Relaxed structures from a DFT study of atomic Nb adsorbed on Si-terminated NbSi2(10-12)

They can include metastable forms and reference structures, such as a clean host or a free molecule. Learned potentials proposed many of the starting structures, and made any amorphous part.

A slab (Nb28Si60), relaxed in rev-vdW-DF2 with the first 45 atoms held:
88
Lattice="14.3393 0 0 -4.658 10.7008 0 0 0 22.5" pbc="T T F"
Si 10.837 1.617 6
Si 6.56 2.243 6.037
Si -0.275 5.184 6
Si 9.787 5.81 6.037
Si 2.952 8.751 6
Si -1.325 9.377 6.037
Si 13.782 0.504 6.487
Si 2.67 4.071 6.487
Si 5.897 7.638 6.487
Nb 8.364 0.541 6.881
Si 4.105 1.081 6.863
Nb 11.592 4.108 6.881
Si 7.332 4.648 6.863
Nb 0.479 7.674 6.881
Si 10.559 8.215 6.863
Nb 0.284 2.986 7.313
Nb 3.511 6.553 7.313
Nb 6.738 10.12 7.313
Nb 1.702 0.082 7.744
Nb 4.929 3.648 7.744
Nb 8.156 7.215 7.744
Si 9.119 3.031 7.763
Si -1.993 6.598 7.763
Si 1.234 10.165 7.763
Si 12.238 1.901 8.138
Si 1.126 5.468 8.138
Si 4.353 9.035 8.138
Si 6.803 2.023 8.588
Si 2.526 2.649 8.626
Si 10.03 5.59 8.588
Si 5.753 6.216 8.626
Si -1.082 9.157 8.588
Si 8.981 9.783 8.626
Si 9.748 0.911 9.076
Si -1.364 4.478 9.076
Si 1.863 8.045 9.076
Nb 4.331 0.947 9.47
Si 0.071 1.487 9.451
Nb 7.558 4.514 9.47
Si 3.298 5.054 9.451
Nb 10.785 8.081 9.47
Si 6.525 8.621 9.451
Nb 10.589 3.393 9.901
Nb -0.523 6.96 9.901
Nb 2.704 10.526 9.901
Si 5.093 3.411 10.313
Si 8.301 6.984 10.329
Nb 4.109 7.622 10.311
Si -2.8 10.555 10.334
Nb 12.02 0.517 10.416
Nb 0.889 4.052 10.415
Si 8.18 2.297 10.709
Si 11.358 5.876 10.707
Si 0.323 9.426 10.743
Si 2.812 2.39 11.134
Si 12.827 3.043 11.216
Si 5.977 5.999 11.23
Si 1.744 6.641 11.184
Si 9.233 9.519 11.155
Si 4.964 10.218 11.214
Si 5.7 1.295 11.697
Si 8.878 4.897 11.71
Si -2.183 8.431 11.754
Si -0.806 5.689 11.926
Nb 3.603 4.941 12.027
Nb 6.755 8.491 12.044
Nb 0.312 1.373 12.06
Si 10.308 1.897 12.128
Si 2.569 9.012 12.223
Nb 3.328 0.198 12.432
Nb 6.547 3.761 12.409
Nb 9.796 7.324 12.433
Nb 11.103 4.41 12.846
Nb 7.927 0.865 12.876
Si 4.405 7.315 12.947
Nb 0.063 7.956 12.916
Si 1.793 3.365 13.13
Si 7.374 6.175 13.243
Si 8.063 10.426 13.197
Si 4.212 2.617 13.27
Si -3.76 9.776 13.259
Si 1.567 5.843 13.463
Si 12.303 1.969 13.589
Si 8.844 3.279 13.612
Nb -0.603 4.069 13.615
Si 4.854 9.659 13.583
Si 0.995 10.399 13.601
Si -2.231 6.74 13.735

A slab (Nb28Si60), relaxed in rev-vdW-DF2 with the first 45 atoms held:
88
Lattice="14.3393 0 0 -4.658 10.7008 0 0 0 22.5" pbc="T T F"
Si 10.837 1.617 6
Si 6.56 2.243 6.037
Si -0.275 5.184 6
Si 9.787 5.81 6.037
Si 2.952 8.751 6
Si -1.325 9.377 6.037
Si 13.782 0.504 6.487
Si 2.67 4.071 6.487
Si 5.897 7.638 6.487
Nb 8.364 0.541 6.881
Si 4.105 1.081 6.863
Nb 11.592 4.108 6.881
Si 7.332 4.648 6.863
Nb 0.479 7.674 6.881
Si 10.559 8.215 6.863
Nb 0.284 2.986 7.313
Nb 3.511 6.553 7.313
Nb 6.738 10.12 7.313
Nb 1.702 0.082 7.744
Nb 4.929 3.648 7.744
Nb 8.156 7.215 7.744
Si 9.119 3.031 7.763
Si -1.993 6.598 7.763
Si 1.234 10.165 7.763
Si 12.238 1.901 8.138
Si 1.126 5.468 8.138
Si 4.353 9.035 8.138
Si 6.803 2.023 8.588
Si 2.526 2.649 8.626
Si 10.03 5.59 8.588
Si 5.753 6.216 8.626
Si -1.082 9.157 8.588
Si 8.981 9.783 8.626
Si 9.748 0.911 9.076
Si -1.364 4.478 9.076
Si 1.863 8.045 9.076
Nb 4.331 0.947 9.47
Si 0.071 1.487 9.451
Nb 7.558 4.514 9.47
Si 3.298 5.054 9.451
Nb 10.785 8.081 9.47
Si 6.525 8.621 9.451
Nb 10.589 3.393 9.901
Nb -0.523 6.96 9.901
Nb 2.704 10.526 9.901
Si 5.074 3.417 10.329
Nb 0.882 4.054 10.311
Si 8.312 6.988 10.334
Si -2.792 10.545 10.313
Nb 12.001 0.485 10.414
Nb 4.135 7.65 10.415
Si 8.131 2.308 10.707
Si 11.435 5.859 10.743
Si 0.295 9.432 10.709
Si 9.266 9.524 11.134
Si 2.75 2.432 11.23
Si 12.857 3.075 11.185
Si 6.007 5.953 11.155
Si 1.737 6.651 11.214
Si 4.942 10.176 11.216
Si 5.652 1.331 11.71
Si -2.185 8.429 11.696
Si 8.93 4.864 11.753
Si 10.307 2.122 11.926
Nb 0.375 1.375 12.027
Nb 3.529 4.924 12.043
Nb 6.766 8.507 12.06
Si 2.424 9.031 12.127
Si -0.657 5.445 12.223
Nb 3.32 0.195 12.409
Nb 6.57 3.757 12.433
Nb 9.782 7.332 12.432
Nb 7.876 0.843 12.846
Si 1.176 3.75 12.947
Nb 11.176 4.389 12.915
Nb 0.043 7.999 12.876
Si 8.248 10.497 13.131
Si 4.146 2.608 13.243
Si 4.834 6.861 13.196
Si 7.352 6.208 13.26
Si -3.673 9.751 13.27
Si 12.678 2.276 13.463
Nb 10.51 0.501 13.614
Si 1.629 6.093 13.583
Si -2.232 6.832 13.6
Si 4.417 9.103 13.591
Si 0.959 10.414 13.611
Si 8.883 3.174 13.736

A slab (Nb28Si60), relaxed in rev-vdW-DF2 with the first 45 atoms held:
88
Lattice="14.3393 0 0 -4.658 10.7008 0 0 0 22.5" pbc="T T F"
Si 10.837 1.617 6
Si 6.56 2.243 6.037
Si -0.275 5.184 6
Si 9.787 5.81 6.037
Si 2.952 8.751 6
Si -1.325 9.377 6.037
Si 13.782 0.504 6.487
Si 2.67 4.071 6.487
Si 5.897 7.638 6.487
Nb 8.364 0.541 6.881
Si 4.105 1.081 6.863
Nb 11.592 4.108 6.881
Si 7.332 4.648 6.863
Nb 0.479 7.674 6.881
Si 10.559 8.215 6.863
Nb 0.284 2.986 7.313
Nb 3.511 6.553 7.313
Nb 6.738 10.12 7.313
Nb 1.702 0.082 7.744
Nb 4.929 3.648 7.744
Nb 8.156 7.215 7.744
Si 9.119 3.031 7.763
Si -1.993 6.598 7.763
Si 1.234 10.165 7.763
Si 12.238 1.901 8.138
Si 1.126 5.468 8.138
Si 4.353 9.035 8.138
Si 6.803 2.023 8.588
Si 2.526 2.649 8.626
Si 10.03 5.59 8.588
Si 5.753 6.216 8.626
Si -1.082 9.157 8.588
Si 8.981 9.783 8.626
Si 9.748 0.911 9.076
Si -1.364 4.478 9.076
Si 1.863 8.045 9.076
Nb 4.331 0.947 9.47
Si 0.071 1.487 9.451
Nb 7.558 4.514 9.47
Si 3.298 5.054 9.451
Nb 10.785 8.081 9.47
Si 6.525 8.621 9.451
Nb 10.589 3.393 9.901
Nb -0.523 6.96 9.901
Nb 2.704 10.526 9.901
Nb 12.001 0.497 10.324
Si 5.089 3.419 10.321
Nb 0.896 4.075 10.328
Si 8.313 6.987 10.322
Nb 4.123 7.596 10.298
Si -2.805 10.557 10.32
Si 8.221 2.305 10.733
Si 11.451 5.865 10.717
Si 0.319 9.428 10.71
Si 12.837 3.076 11.182
Si 5.966 5.985 11.237
Si 1.711 6.612 11.177
Si 4.96 10.209 11.194
Si 2.726 2.429 11.258
Si 9.185 9.565 11.254
Si 5.72 1.316 11.709
Si 8.932 4.885 11.716
Si -2.172 8.459 11.707
Nb 0.312 1.388 12.043
Nb 3.547 4.944 12.033
Nb 6.77 8.521 12.04
Si 2.512 8.981 11.954
Si 10.447 1.903 12.22
Si -0.638 5.48 12.257
Nb 3.359 0.2 12.423
Nb 6.581 3.767 12.411
Nb 9.82 7.336 12.407
Nb 7.945 0.836 12.884
Nb 11.184 4.455 12.877
Si 4.348 7.461 12.93
Nb 0.125 8.073 12.913
Si 12.271 0.258 12.954
Si 1.162 3.861 12.962
Si 4.205 2.643 13.209
Si 7.41 6.211 13.201
Si -3.686 9.78 13.213
Si 12.844 2.643 13.589
Si 8.909 3.279 13.61
Si 1.888 6.307 13.607
Si -2.195 6.871 13.598
Si 5.031 9.778 13.634
Si 0.899 10.502 13.746
Nb 2.676 8.822 14.411
